Relaxed surfaces of Bi2FeGaO6 (R3)

Miller indices refer to the conventional cell with roughly a = 5.5 Å, c = 13.8 Å. A slab's termination, or an adsorbate's site, needn't be the most stable one. Unless it was free, the lattice is the bulk crystal's, which may come from another functional.

A (02-21) slab (16 Bi, 8 Fe, 8 Ga and 48 O atoms), relaxed in r2SCAN+U with the first 30 atoms held:
80
Lattice="9.7795 0 0 3.1637 10.6652 0 0 0 23.542" pbc="T T F"
Ga 6.119 1.086 8.529
Ga 7.701 6.418 8.529
O 5.15 2.915 8.733
O 6.732 8.247 8.733
Bi 0.001 0 9.193
O 9.84 2.518 9.181
Bi 1.582 5.332 9.193
O 11.422 7.85 9.181
O 4.309 0.446 9.33
O 5.891 5.779 9.33
Fe 4.491 4.47 9.72
Fe 6.073 9.802 9.72
O 2.623 3.453 9.925
O 4.205 8.786 9.925
O 6.788 1.258 10.335
O 8.369 6.591 10.335
Bi 8.111 3.396 10.377
Bi 9.693 8.728 10.377
O 1.696 0.697 10.531
O 3.278 6.03 10.531
Ga 1.229 2.536 10.902
Ga 2.811 7.869 10.902
O 10.039 4.365 11.106
O 11.621 9.698 11.106
Bi 4.89 1.45 11.566
O 4.951 3.968 11.554
Bi 6.472 6.783 11.566
O 6.532 9.301 11.554
O 9.199 1.897 11.703
O 10.781 7.229 11.703
Bi 7.969 0.416 5.712
O 8.363 3.807 5.724
Bi 9.549 5.748 5.71
O 9.949 9.139 5.727
O 3.728 3.553 5.906
O 5.308 8.886 5.907
O 10.081 1.282 6.138
O 11.665 6.615 6.14
Ga 2.726 4.949 6.381
Ga 4.307 10.284 6.381
O 5.048 0.939 6.8
Bi 6.472 4.079 6.784
O 10.726 4.271 6.791
O 6.629 6.273 6.8
Bi 8.057 9.41 6.784
O 12.308 9.602 6.791
Fe 9.378 2.885 7.25
Fe 10.966 8.213 7.246
O 7.643 1.659 7.44
O 9.224 6.99 7.439
Bi 3.398 2.108 7.683
Bi 4.979 7.444 7.68
O 3.47 5.234 8.062
O 5.051 10.57 8.061
O 8.089 4.44 8.205
O 9.67 9.775 8.207
Fe 7.842 0.599 12.271
Fe 9.424 5.933 12.273
O 7.509 4.903 12.413
O 9.092 10.236 12.412
O 1.936 2.703 12.71
Bi 3.242 4.911 12.709
O 3.519 8.041 12.71
Bi 4.824 10.243 12.71
O 6.606 2.165 12.853
O 8.188 7.497 12.854
Ga 6.058 3.932 13.141
Ga 7.641 9.267 13.141
O 3.588 0.477 13.537
O 5.164 5.812 13.535
O 10.362 5.165 13.757
O 11.941 10.499 13.757
Bi 9.923 3.128 13.997
Bi 11.503 8.464 13.996
O 4.396 3.432 14.053
O 5.977 8.764 14.053
Fe 3.099 2.127 14.315
Fe 4.678 7.462 14.313
O 1.642 2.491 15.334
O 3.221 7.83 15.332

A (02-21) slab (16 Bi, 8 Fe, 8 Ga and 48 O atoms), relaxed in r2SCAN+U with the first 24 atoms held:
80
Lattice="9.7795 0 0 3.1637 10.6652 0 0 0 23.542" pbc="T T F"
O 1.642 2.491 5.709
O 3.221 7.83 5.711
Fe 3.099 2.127 6.728
Fe 4.678 7.462 6.73
Bi 9.923 3.128 7.046
O 4.396 3.432 6.99
Bi 11.503 8.464 7.047
O 5.977 8.764 6.99
O 10.362 5.165 7.286
O 11.941 10.499 7.287
O 3.588 0.477 7.506
O 5.164 5.812 7.508
Ga 6.058 3.932 7.902
Ga 7.641 9.267 7.902
O 6.606 2.165 8.19
O 8.188 7.497 8.189
O 1.936 2.703 8.333
Bi 3.242 4.911 8.334
O 3.519 8.041 8.333
Bi 4.824 10.243 8.333
O 7.509 4.903 8.63
O 9.092 10.236 8.631
Fe 7.842 0.599 8.772
Fe 9.424 5.933 8.77
O 9.193 1.882 9.365
O 10.775 7.215 9.364
Bi 4.936 1.401 9.493
O 4.88 4.047 9.539
Bi 6.518 6.733 9.493
O 6.462 9.381 9.539
O 9.996 4.35 9.931
O 11.578 9.682 9.932
Ga 1.206 2.567 10.168
Ga 2.789 7.9 10.169
O 1.584 0.687 10.386
O 3.167 6.02 10.385
Bi 8.044 3.328 10.665
Bi 9.625 8.66 10.666
O 6.767 1.227 10.824
O 8.349 6.559 10.824
O 2.553 3.467 11.175
O 4.135 8.799 11.177
Fe 4.451 4.606 11.41
Fe 6.032 9.939 11.41
O 4.278 0.555 11.643
O 5.86 5.887 11.642
Bi 9.632 0.053 11.658
Bi 11.214 5.385 11.657
O 9.719 2.503 11.941
O 11.301 7.836 11.941
O 5.15 3.07 12.497
O 6.732 8.403 12.496
Ga 6.016 0.893 12.561
Ga 7.598 6.225 12.56
O 1.779 0.064 12.886
O 7.905 4.321 12.854
O 3.361 5.396 12.884
O 9.487 9.654 12.854
Bi 3.335 2.193 13.38
Bi 4.917 7.526 13.38
O 7.488 1.579 13.688
O 9.07 6.911 13.687
Fe 9.311 2.884 13.852
Fe 10.893 8.217 13.851
O 4.862 0.837 14.219
O 10.669 4.315 14.199
O 6.444 6.17 14.218
O 12.251 9.648 14.199
Bi 6.34 3.954 14.384
Bi 7.922 9.287 14.384
Ga 2.646 5.045 14.553
Ga 4.228 10.378 14.554
O 10.025 1.337 14.932
O 11.608 6.67 14.931
O 3.69 3.685 15.072
O 5.271 9.017 15.072
Bi 7.929 0.376 15.395
O 8.367 3.797 15.351
Bi 9.511 5.709 15.395
O 9.949 9.13 15.351

A (02-21) slab with H2O added as an adsorbate (16 Bi, 8 Fe, 8 Ga, 2 H and 49 O atoms), relaxed in r2SCAN+U with the first 26 atoms held:
83
Lattice="9.7795 0 0 3.1637 10.6652 0 0 0 23.542" pbc="T T F"
Bi 7.969 0.416 5.711
O 8.363 3.807 5.723
Bi 9.549 5.748 5.709
O 9.949 9.139 5.726
O 3.728 3.553 5.904
O 5.308 8.886 5.906
O 10.081 1.282 6.136
O 11.665 6.615 6.139
Ga 2.726 4.949 6.38
Ga 4.307 10.284 6.38
O 5.048 0.939 6.799
Bi 6.472 4.079 6.783
O 10.726 4.271 6.79
O 6.629 6.273 6.799
Bi 8.057 9.41 6.783
O 12.308 9.602 6.79
Fe 9.378 2.885 7.248
Fe 10.966 8.213 7.245
O 7.643 1.659 7.439
O 9.224 6.99 7.438
Bi 3.398 2.108 7.681
Bi 4.979 7.444 7.679
O 3.47 5.234 8.061
O 5.051 10.57 8.06
O 8.089 4.44 8.204
O 9.67 9.775 8.205
Ga 6.131 1.017 8.501
Ga 7.713 6.348 8.514
O 5.211 2.945 8.651
O 6.79 8.277 8.676
O 9.824 2.507 9.145
O 11.403 7.829 9.15
Bi 9.714 0.029 9.318
Bi 11.278 5.333 9.309
O 4.347 0.457 9.361
O 5.944 5.766 9.375
Fe 4.502 4.53 9.61
Fe 6.059 9.885 9.641
O 2.608 3.438 9.846
O 4.206 8.771 9.826
O 6.857 1.253 10.235
O 8.487 6.567 10.236
Bi 8.16 3.386 10.439
Bi 9.723 8.698 10.431
O 3.227 6.01 10.63
O 1.61 0.64 10.665
Ga 2.849 7.922 10.848
Ga 1.284 2.538 10.879
O 10.117 4.417 11.113
O 11.663 9.764 11.086
Bi 5.032 1.387 11.468
O 4.831 3.993 11.521
Bi 6.615 6.815 11.47
O 6.488 9.435 11.554
O 9.308 1.968 11.756
O 10.886 7.274 11.753
Fe 7.924 0.641 12.311
Fe 9.486 5.962 12.318
O 7.567 4.961 12.371
O 9.193 10.263 12.397
Bi 3.27 5.046 12.642
O 3.592 8.164 12.646
O 6.72 2.248 12.711
O 2.076 2.772 12.687
O 8.317 7.594 12.748
Bi 4.864 10.223 12.814
Ga 6.075 3.988 13.028
Ga 7.681 9.339 13.12
O 5.224 5.929 13.277
O 3.737 0.502 13.612
O 10.355 5.197 13.804
O 11.982 10.557 13.785
Bi 10.111 3.125 14.038
Bi 11.639 8.483 13.971
O 6.109 8.729 14.092
Fe 3.328 2.219 14.248
O 4.635 3.585 14.226
Fe 4.925 7.356 14.507
O 1.914 2.62 15.333
O 3.375 7.906 15.301
H 4.941 4.935 15.451
O 5.165 5.766 15.945
H 4.506 5.864 16.642

A (02-21) slab with H2O added as an adsorbate (16 Bi, 8 Fe, 8 Ga, 2 H and 49 O atoms), relaxed in r2SCAN+U with the first 26 atoms held:
83
Lattice="9.7795 0 0 3.1637 10.6652 0 0 0 23.542" pbc="T T F"
Bi 7.969 0.416 5.711
O 8.363 3.807 5.723
Bi 9.549 5.748 5.709
O 9.949 9.139 5.726
O 3.728 3.553 5.904
O 5.308 8.886 5.906
O 10.081 1.282 6.136
O 11.665 6.615 6.139
Ga 2.726 4.949 6.38
Ga 4.307 10.284 6.38
O 5.048 0.939 6.799
Bi 6.472 4.079 6.783
O 10.726 4.271 6.79
O 6.629 6.273 6.799
Bi 8.057 9.41 6.783
O 12.308 9.602 6.79
Fe 9.378 2.885 7.248
Fe 10.966 8.213 7.245
O 7.643 1.659 7.439
O 9.224 6.99 7.438
Bi 3.398 2.108 7.681
Bi 4.979 7.444 7.679
O 3.47 5.234 8.061
O 5.051 10.57 8.06
O 8.089 4.44 8.204
O 9.67 9.775 8.205
Ga 6.125 1.013 8.511
Ga 7.72 6.348 8.491
O 5.221 2.956 8.656
O 6.788 8.29 8.659
O 9.854 2.499 9.129
O 11.4 7.826 9.156
Bi 9.726 0.017 9.33
O 4.348 0.489 9.348
Bi 11.307 5.341 9.345
O 5.942 5.788 9.356
Fe 4.501 4.535 9.628
Fe 6.093 9.898 9.62
O 2.633 3.45 9.89
O 4.209 8.776 9.854
O 6.862 1.221 10.248
O 8.453 6.614 10.213
Bi 8.13 3.348 10.426
Bi 9.727 8.682 10.446
O 1.648 0.672 10.633
O 3.243 6.01 10.647
Ga 1.265 2.563 10.871
Ga 2.852 7.893 10.863
O 10.103 4.398 11.123
O 11.68 9.718 11.117
Bi 6.582 6.773 11.408
Bi 5.062 1.451 11.519
O 4.913 4.051 11.526
O 6.51 9.45 11.513
O 9.299 1.912 11.723
O 10.863 7.226 11.78
O 7.532 4.961 12.189
Fe 7.919 0.602 12.312
Fe 9.43 5.906 12.311
O 9.189 10.268 12.425
O 6.766 2.258 12.714
O 1.992 2.704 12.724
Bi 3.369 4.925 12.719
O 8.288 7.553 12.734
O 3.589 8.133 12.68
Bi 4.923 10.333 12.729
Ga 7.682 9.3 13.077
Ga 6.201 4.003 13.212
O 3.711 0.511 13.544
O 5.243 5.864 13.475
O 11.963 10.542 13.813
O 9.829 5.021 13.946
Bi 11.592 8.477 13.996
Bi 10.005 2.894 14.06
O 4.551 3.45 14.065
O 6.106 8.783 14.054
Fe 4.766 7.523 14.223
Fe 3.243 2.162 14.301
H 8.228 4.865 14.578
O 7.391 4.372 14.853
O 3.326 7.828 15.303
O 1.827 2.528 15.382
H 6.955 4.838 15.574

A (02-21) slab with H2O added as an adsorbate (16 Bi, 8 Fe, 8 Ga, 2 H and 49 O atoms), relaxed in r2SCAN+U with the first 24 atoms held:
83
Lattice="9.7795 0 0 3.1637 10.6652 0 0 0 23.542" pbc="T T F"
O 1.642 2.491 5.709
O 3.221 7.83 5.711
Fe 3.099 2.127 6.728
Fe 4.678 7.462 6.73
Bi 9.923 3.128 7.046
O 4.396 3.432 6.99
Bi 11.503 8.464 7.047
O 5.977 8.764 6.99
O 10.362 5.165 7.286
O 11.941 10.499 7.287
O 3.588 0.477 7.506
O 5.164 5.812 7.508
Ga 6.058 3.932 7.902
Ga 7.641 9.267 7.902
O 6.606 2.165 8.19
O 8.188 7.497 8.189
O 1.936 2.703 8.333
Bi 3.242 4.911 8.334
O 3.519 8.041 8.333
Bi 4.824 10.243 8.333
O 7.509 4.903 8.63
O 9.092 10.236 8.631
Fe 7.842 0.599 8.772
Fe 9.424 5.933 8.77
O 9.186 1.899 9.335
O 10.783 7.206 9.373
Bi 4.932 1.402 9.489
O 4.885 4.04 9.541
Bi 6.521 6.737 9.505
O 6.464 9.385 9.543
O 9.983 4.35 9.928
O 11.585 9.685 9.925
Ga 1.194 2.561 10.168
Ga 2.797 7.896 10.171
O 1.568 0.682 10.382
O 3.199 6.025 10.378
Bi 8.03 3.329 10.636
Bi 9.633 8.661 10.672
O 6.76 1.226 10.825
O 8.355 6.569 10.834
O 2.541 3.469 11.171
O 4.142 8.8 11.184
Fe 4.466 4.62 11.412
Fe 6.021 9.945 11.412
O 4.258 0.581 11.65
Bi 11.213 5.387 11.644
O 5.879 5.893 11.646
Bi 9.618 0.037 11.668
O 9.705 2.486 11.907
O 11.315 7.86 11.947
O 5.149 3.088 12.518
O 6.727 8.421 12.504
Ga 6.012 0.892 12.566
Ga 7.623 6.238 12.582
O 1.771 0.086 12.887
O 7.895 4.315 12.854
O 3.378 5.396 12.883
O 9.478 9.658 12.852
Bi 3.324 2.171 13.35
Bi 4.922 7.533 13.393
O 7.489 1.587 13.684
O 9.074 6.939 13.716
Fe 9.294 2.902 13.794
Fe 10.874 8.211 13.857
O 10.631 4.371 14.037
O 4.855 0.837 14.218
O 6.45 6.174 14.222
O 12.254 9.678 14.205
Bi 6.358 3.959 14.388
Bi 7.922 9.275 14.393
Ga 2.619 5.047 14.519
Ga 4.229 10.403 14.563
O 11.609 6.672 14.932
O 10.062 1.385 14.961
O 3.553 3.653 15.144
O 5.275 9.038 15.069
O 8.385 3.764 15.346
Bi 7.927 0.389 15.403
Bi 9.564 5.666 15.444
O 9.959 9.159 15.354
H 10.555 2.998 16.451
H 2.186 3.566 16.481
O 1.279 3.742 16.822

A (02-21) slab with H2O added as an adsorbate (16 Bi, 8 Fe, 8 Ga, 2 H and 49 O atoms), relaxed in r2SCAN+U with the first 24 atoms held:
83
Lattice="9.7795 0 0 3.1637 10.6652 0 0 0 23.542" pbc="T T F"
O 1.642 2.491 5.709
O 3.221 7.83 5.711
Fe 3.099 2.127 6.728
Fe 4.678 7.462 6.73
Bi 9.923 3.128 7.046
O 4.396 3.432 6.99
Bi 11.503 8.464 7.047
O 5.977 8.764 6.99
O 10.362 5.165 7.286
O 11.941 10.499 7.287
O 3.588 0.477 7.506
O 5.164 5.812 7.508
Ga 6.058 3.932 7.902
Ga 7.641 9.267 7.902
O 6.606 2.165 8.19
O 8.188 7.497 8.189
O 1.936 2.703 8.333
Bi 3.242 4.911 8.334
O 3.519 8.041 8.333
Bi 4.824 10.243 8.333
O 7.509 4.903 8.63
O 9.092 10.236 8.631
Fe 7.842 0.599 8.772
Fe 9.424 5.933 8.77
O 10.768 7.258 9.304
O 9.217 1.874 9.374
Bi 4.936 1.4 9.496
O 4.875 4.045 9.537
Bi 6.515 6.74 9.467
O 6.463 9.374 9.526
O 11.567 9.704 9.942
O 10.021 4.364 9.958
Ga 2.743 7.881 10.146
Ga 1.225 2.571 10.188
O 1.618 0.691 10.421
O 3.127 6.005 10.404
Bi 9.6 8.668 10.634
Bi 8.077 3.335 10.675
O 6.764 1.241 10.81
O 8.351 6.547 10.79
O 4.122 8.779 11.106
O 2.568 3.478 11.215
Fe 4.413 4.56 11.397
Fe 6.062 9.938 11.406
O 4.306 0.512 11.606
O 5.818 5.889 11.614
Bi 9.654 0.038 11.654
Bi 11.212 5.362 11.76
O 11.272 7.829 11.905
O 9.763 2.501 11.957
O 6.773 8.35 12.415
Ga 5.98 0.926 12.538
O 5.116 3.048 12.498
Ga 7.603 6.27 12.543
O 7.95 4.366 12.815
O 9.445 9.662 12.844
O 3.403 5.427 12.931
O 4.967 10.552 12.959
Bi 4.875 7.433 13.125
Bi 3.312 2.276 13.516
O 7.459 1.6 13.642
O 9.043 6.949 13.678
Fe 10.796 8.256 13.802
Fe 9.452 2.866 13.886
O 12.129 9.677 14.15
O 4.851 0.871 14.228
O 10.774 4.317 14.23
O 6.425 6.148 14.162
Bi 6.434 3.913 14.323
Bi 7.888 9.317 14.348
Ga 4.139 10.242 14.581
Ga 2.872 5.271 14.721
O 11.486 6.74 14.85
O 10.038 1.273 14.928
O 3.707 3.699 15.106
O 4.946 8.783 15.232
O 8.427 3.73 15.313
O 9.833 9.187 15.346
Bi 7.865 0.421 15.361
Bi 9.557 5.703 15.353
H 4.339 7.532 15.705
H 5.07 6.122 15.814
O 4.168 6.475 15.815

A (02-21) slab with H2O added as an adsorbate (16 Bi, 8 Fe, 8 Ga, 2 H and 49 O atoms), relaxed in r2SCAN+U with the first 24 atoms held:
83
Lattice="9.7795 0 0 3.1637 10.6652 0 0 0 23.542" pbc="T T F"
O 1.642 2.491 5.709
O 3.221 7.83 5.711
Fe 3.099 2.127 6.728
Fe 4.678 7.462 6.73
Bi 9.923 3.128 7.046
O 4.396 3.432 6.99
Bi 11.503 8.464 7.047
O 5.977 8.764 6.99
O 10.362 5.165 7.286
O 11.941 10.499 7.287
O 3.588 0.477 7.506
O 5.164 5.812 7.508
Ga 6.058 3.932 7.902
Ga 7.641 9.267 7.902
O 6.606 2.165 8.19
O 8.188 7.497 8.189
O 1.936 2.703 8.333
Bi 3.242 4.911 8.334
O 3.519 8.041 8.333
Bi 4.824 10.243 8.333
O 7.509 4.903 8.63
O 9.092 10.236 8.631
Fe 7.842 0.599 8.772
Fe 9.424 5.933 8.77
O 9.216 1.908 9.281
O 10.773 7.274 9.31
Bi 4.932 1.395 9.49
O 4.878 4.037 9.545
Bi 6.521 6.756 9.451
O 6.457 9.365 9.519
O 10.014 4.369 9.983
O 11.593 9.725 9.959
Ga 2.74 7.839 10.137
Ga 1.188 2.562 10.199
O 1.584 0.66 10.446
O 3.137 5.972 10.395
Bi 8.042 3.328 10.609
Bi 9.622 8.69 10.671
O 6.76 1.253 10.804
O 8.349 6.542 10.774
O 4.141 8.695 11.107
O 2.527 3.47 11.281
Fe 4.372 4.545 11.382
Fe 6.093 9.919 11.407
O 4.333 0.473 11.571
O 5.762 5.931 11.634
Bi 12.819 10.643 11.691
Bi 11.179 5.351 11.833
O 9.695 2.415 11.864
O 11.306 7.871 11.935
O 6.827 8.331 12.368
Ga 5.96 0.961 12.541
O 5.058 3.046 12.497
Ga 7.643 6.306 12.537
O 7.903 4.35 12.761
O 3.436 5.487 12.946
O 9.487 9.696 12.853
Bi 4.866 7.397 13.009
O 4.992 10.439 12.998
O 7.456 1.591 13.632
Bi 3.264 2.336 13.566
O 9.109 6.953 13.653
Fe 9.306 2.873 13.773
Fe 10.833 8.26 13.842
O 10.621 4.283 13.996
O 6.511 6.183 14.14
O 4.835 0.886 14.216
Bi 6.417 3.985 14.326
Bi 7.911 9.348 14.338
O 12.22 9.631 14.313
Ga 4.159 10.394 14.628
Ga 3.129 5.464 14.826
O 11.501 6.689 14.839
O 9.985 1.376 14.857
O 3.613 3.739 15.134
O 8.347 3.722 15.295
Bi 9.604 5.639 15.294
O 9.841 9.215 15.343
Bi 7.87 0.451 15.382
H 5.206 6.372 15.656
O 4.284 6.658 15.659
O 5.185 9.478 15.791
H 4.775 8.62 15.999

A (02-21) slab (16 Bi, 8 Fe, 8 Ga and 48 O atoms), relaxed in r2SCAN+U with the first 24 atoms held:
80
Lattice="9.7795 0 0 3.1637 10.6652 0 0 0 23.542" pbc="T T F"
O 1.642 2.491 5.709
O 3.221 7.83 5.711
Fe 3.099 2.127 6.728
Fe 4.678 7.462 6.73
Bi 9.923 3.128 7.046
O 4.396 3.432 6.99
Bi 11.503 8.464 7.047
O 5.977 8.764 6.99
O 10.362 5.165 7.286
O 11.941 10.499 7.287
O 3.588 0.477 7.506
O 5.164 5.812 7.508
Ga 6.058 3.932 7.902
Ga 7.641 9.267 7.902
O 6.606 2.165 8.19
O 8.188 7.497 8.189
O 1.936 2.703 8.333
Bi 3.242 4.911 8.334
O 3.519 8.041 8.333
Bi 4.824 10.243 8.333
O 7.509 4.903 8.63
O 9.092 10.236 8.631
Fe 7.842 0.599 8.772
Fe 9.424 5.933 8.77
O 9.204 1.897 9.33
O 10.774 7.211 9.338
Bi 4.944 1.393 9.509
Bi 6.528 6.75 9.458
O 6.449 9.359 9.536
O 4.891 4.059 9.551
O 10.002 4.361 9.942
O 11.586 9.686 9.951
Ga 2.746 7.868 10.149
Ga 1.192 2.557 10.181
O 1.571 0.659 10.411
O 3.118 5.974 10.381
Bi 8.019 3.315 10.656
Bi 9.645 8.715 10.719
O 6.78 1.261 10.827
O 8.285 6.545 10.848
O 2.54 3.455 11.224
O 4.149 8.671 11.179
Fe 4.352 4.543 11.387
Fe 6.071 9.938 11.417
O 4.366 0.464 11.585
Bi 9.637 0.047 11.73
Bi 11.128 5.42 11.672
O 5.704 6.002 11.684
O 9.692 2.457 11.921
O 11.334 7.77 11.915
O 5.081 3.094 12.504
Ga 6.057 0.815 12.587
Ga 7.601 6.278 12.605
O 6.739 8.452 12.571
O 7.855 4.337 12.808
O 9.759 9.675 12.754
O 3.36 5.484 12.902
O 4.932 10.622 12.892
Bi 4.759 7.383 13.054
Bi 3.322 2.211 13.44
O 7.463 1.582 13.724
O 9.127 6.898 13.652
Fe 9.297 2.908 13.856
Fe 10.814 8.314 13.855
O 4.822 0.758 14.167
O 10.655 4.354 14.163
O 6.436 6.186 14.192
O 12.366 9.646 14.337
Bi 6.359 4.001 14.386
Ga 2.611 5.085 14.564
Bi 7.568 9.313 14.559
Ga 4.294 10.496 14.63
O 10.041 1.447 14.873
O 11.589 6.696 14.973
O 3.632 3.691 15.055
O 8.356 3.855 15.327
O 9.933 9.22 15.336
Bi 7.931 0.367 15.44
Bi 9.521 5.769 15.394
O 5.662 9.736 15.477

A (02-21) slab with NH3 added as an adsorbate (16 Bi, 8 Fe, 8 Ga, 3 H, 1 N and 48 O atoms), relaxed in r2SCAN+U with the first 24 atoms held:
84
Lattice="9.7795 0 0 3.1637 10.6652 0 0 0 23.542" pbc="T T F"
O 1.642 2.491 5.709
O 3.221 7.83 5.711
Fe 3.099 2.127 6.728
Fe 4.678 7.462 6.73
Bi 9.923 3.128 7.046
O 4.396 3.432 6.99
Bi 11.503 8.464 7.047
O 5.977 8.764 6.99
O 10.362 5.165 7.286
O 11.941 10.499 7.287
O 3.588 0.477 7.506
O 5.164 5.812 7.508
Ga 6.058 3.932 7.902
Ga 7.641 9.267 7.902
O 6.606 2.165 8.19
O 8.188 7.497 8.189
O 1.936 2.703 8.333
Bi 3.242 4.911 8.334
O 3.519 8.041 8.333
Bi 4.824 10.243 8.333
O 7.509 4.903 8.63
O 9.092 10.236 8.631
Fe 7.842 0.599 8.772
Fe 9.424 5.933 8.77
O 10.771 7.25 9.309
O 9.21 1.884 9.375
Bi 4.938 1.4 9.498
O 4.876 4.05 9.535
Bi 6.511 6.736 9.471
O 6.459 9.373 9.526
O 11.568 9.696 9.934
O 10.017 4.368 9.961
Ga 1.221 2.578 10.178
Ga 2.753 7.886 10.154
O 1.61 0.697 10.407
O 3.135 6.01 10.414
Bi 9.604 8.663 10.63
Bi 8.069 3.337 10.678
O 6.77 1.236 10.812
O 8.344 6.556 10.795
O 4.122 8.792 11.121
O 2.57 3.48 11.193
Fe 4.427 4.569 11.401
Fe 6.049 9.934 11.4
Bi 9.647 0.049 11.646
O 4.311 0.497 11.596
O 5.83 5.88 11.612
Bi 11.224 5.364 11.75
O 11.277 7.826 11.906
O 9.753 2.511 11.964
O 6.744 8.359 12.442
Ga 5.987 0.905 12.538
O 5.129 3.039 12.484
Ga 7.578 6.263 12.537
O 7.935 4.365 12.831
O 9.455 9.646 12.847
O 4.955 10.61 12.925
O 3.404 5.391 12.95
Bi 4.874 7.468 13.209
Bi 3.308 2.23 13.458
O 7.458 1.59 13.655
O 9.02 6.947 13.672
Fe 10.809 8.258 13.798
Fe 9.423 2.865 13.89
O 4.842 0.842 14.209
O 6.397 6.153 14.176
O 12.162 9.669 14.163
Bi 6.403 3.921 14.318
O 10.752 4.309 14.252
Bi 7.888 9.295 14.357
Ga 4.171 10.275 14.564
Ga 2.821 5.176 14.706
O 11.478 6.724 14.832
O 10.039 1.285 14.936
O 3.67 3.601 15.093
O 5.052 8.827 15.148
O 8.397 3.74 15.32
Bi 9.528 5.714 15.342
Bi 7.879 0.406 15.366
O 9.86 9.177 15.353
H 4.321 7.206 15.918
N 3.981 6.257 16.17
H 4.769 5.726 16.523
H 3.331 6.4 16.936

A (02-21) slab with NH3 added as an adsorbate (16 Bi, 8 Fe, 8 Ga, 3 H, 1 N and 48 O atoms), relaxed in r2SCAN+U with the first 24 atoms held:
84
Lattice="9.7795 0 0 3.1637 10.6652 0 0 0 23.542" pbc="T T F"
O 1.642 2.491 5.709
O 3.221 7.83 5.711
Fe 3.099 2.127 6.728
Fe 4.678 7.462 6.73
Bi 9.923 3.128 7.046
O 4.396 3.432 6.99
Bi 11.503 8.464 7.047
O 5.977 8.764 6.99
O 10.362 5.165 7.286
O 11.941 10.499 7.287
O 3.588 0.477 7.506
O 5.164 5.812 7.508
Ga 6.058 3.932 7.902
Ga 7.641 9.267 7.902
O 6.606 2.165 8.19
O 8.188 7.497 8.189
O 1.936 2.703 8.333
Bi 3.242 4.911 8.334
O 3.519 8.041 8.333
Bi 4.824 10.243 8.333
O 7.509 4.903 8.63
O 9.092 10.236 8.631
Fe 7.842 0.599 8.772
Fe 9.424 5.933 8.77
O 10.769 7.225 9.349
O 9.2 1.877 9.365
Bi 4.939 1.402 9.503
O 4.882 4.052 9.54
Bi 6.516 6.736 9.488
O 6.465 9.376 9.541
O 10 4.352 9.925
O 11.573 9.681 9.931
Ga 1.212 2.562 10.171
Ga 2.783 7.897 10.169
O 1.606 0.687 10.384
O 3.157 6.018 10.381
Bi 8.052 3.328 10.668
Bi 9.621 8.661 10.653
O 6.775 1.228 10.82
O 8.344 6.562 10.82
O 2.558 3.469 11.175
O 4.129 8.8 11.174
Fe 4.444 4.613 11.409
Fe 6.044 9.946 11.413
O 4.297 0.552 11.649
O 5.845 5.909 11.647
Bi 9.632 0.05 11.653
Bi 11.204 5.374 11.661
O 9.736 2.517 11.937
O 11.294 7.824 11.922
O 5.147 3.08 12.489
O 6.734 8.411 12.511
Ga 6.05 0.913 12.574
Ga 7.593 6.234 12.56
O 7.906 4.334 12.848
O 1.794 0.058 12.891
O 3.359 5.41 12.886
O 9.496 9.659 12.864
Bi 3.344 2.192 13.382
Bi 4.915 7.508 13.367
O 7.506 1.627 13.681
O 9.073 6.921 13.676
Fe 9.289 2.864 13.848
Fe 10.892 8.223 13.824
O 12.222 9.684 14.098
O 4.883 0.851 14.222
O 10.665 4.33 14.194
O 6.444 6.169 14.219
Bi 6.352 3.932 14.375
Bi 7.949 9.299 14.381
Ga 4.206 10.38 14.536
Ga 2.642 5.053 14.554
O 10.022 1.338 14.943
O 11.631 6.693 14.954
O 3.68 3.688 15.073
O 5.175 8.997 15.137
O 8.371 3.81 15.355
Bi 9.501 5.712 15.383
O 9.959 9.085 15.364
Bi 7.968 0.344 15.453
H 3.712 8.98 16.622
H 11.943 8.488 16.787
N 2.794 9.263 16.981
H 2.864 9.381 17.985

A (02-21) slab with NH3 added as an adsorbate (16 Bi, 8 Fe, 8 Ga, 3 H, 1 N and 48 O atoms), relaxed in r2SCAN+U with the first 26 atoms held:
84
Lattice="9.7795 0 0 3.1637 10.6652 0 0 0 23.542" pbc="T T F"
Bi 7.969 0.416 5.711
O 8.363 3.807 5.723
Bi 9.549 5.748 5.709
O 9.949 9.139 5.726
O 3.728 3.553 5.904
O 5.308 8.886 5.906
O 10.081 1.282 6.136
O 11.665 6.615 6.139
Ga 2.726 4.949 6.38
Ga 4.307 10.284 6.38
O 5.048 0.939 6.799
Bi 6.472 4.079 6.783
O 10.726 4.271 6.79
O 6.629 6.273 6.799
Bi 8.057 9.41 6.783
O 12.308 9.602 6.79
Fe 9.378 2.885 7.248
Fe 10.966 8.213 7.245
O 7.643 1.659 7.439
O 9.224 6.99 7.438
Bi 3.398 2.108 7.681
Bi 4.979 7.444 7.679
O 3.47 5.234 8.061
O 5.051 10.57 8.06
O 8.089 4.44 8.204
O 9.67 9.775 8.205
Ga 6.15 1.016 8.494
Ga 7.678 6.362 8.523
O 6.811 8.282 8.64
O 5.199 2.948 8.684
O 9.841 2.557 9.144
O 11.424 7.776 9.104
Bi 9.748 0.028 9.316
Bi 11.301 5.319 9.33
O 4.37 0.405 9.395
O 5.896 5.842 9.36
Fe 4.502 4.567 9.65
Fe 6.052 9.839 9.663
O 4.194 8.759 9.784
O 2.646 3.412 9.857
O 6.902 1.278 10.207
O 8.344 6.47 10.304
Bi 8.226 3.417 10.413
Bi 9.715 8.659 10.399
O 3.202 5.976 10.639
O 1.648 0.613 10.664
Ga 2.834 7.895 10.815
Ga 1.339 2.5 10.895
O 11.631 9.718 10.999
O 10.104 4.428 11.157
Bi 5.015 1.371 11.39
O 6.459 9.253 11.526
O 4.99 4.279 11.608
Bi 6.625 6.687 11.611
O 9.352 1.95 11.724
O 10.872 7.24 11.682
Fe 7.949 0.603 12.198
O 9.156 10.22 12.194
Fe 9.579 5.977 12.373
O 3.594 8.095 12.577
O 6.742 2.075 12.739
O 2.138 2.881 12.658
O 7.562 4.918 12.651
O 8.363 7.542 12.741
Bi 3.315 5.115 12.783
Bi 4.882 10.025 12.898
Ga 6.173 3.765 13.048
Ga 7.74 9.308 13.036
O 3.798 0.528 13.417
O 11.923 10.526 13.705
O 10.532 5.213 13.823
Bi 10.152 3.142 14.005
O 4.656 3.538 14.123
Bi 11.863 8.5 14.107
O 6.282 8.786 14.105
Fe 3.346 2.173 14.175
O 4.968 6.118 14.197
H 5.046 5.356 14.793
O 1.918 2.496 15.266
Fe 5.288 7.732 15.32
O 3.715 8.701 15.335
N 6.047 7.116 16.918
H 7.017 6.859 17.041
H 5.626 7.222 17.83
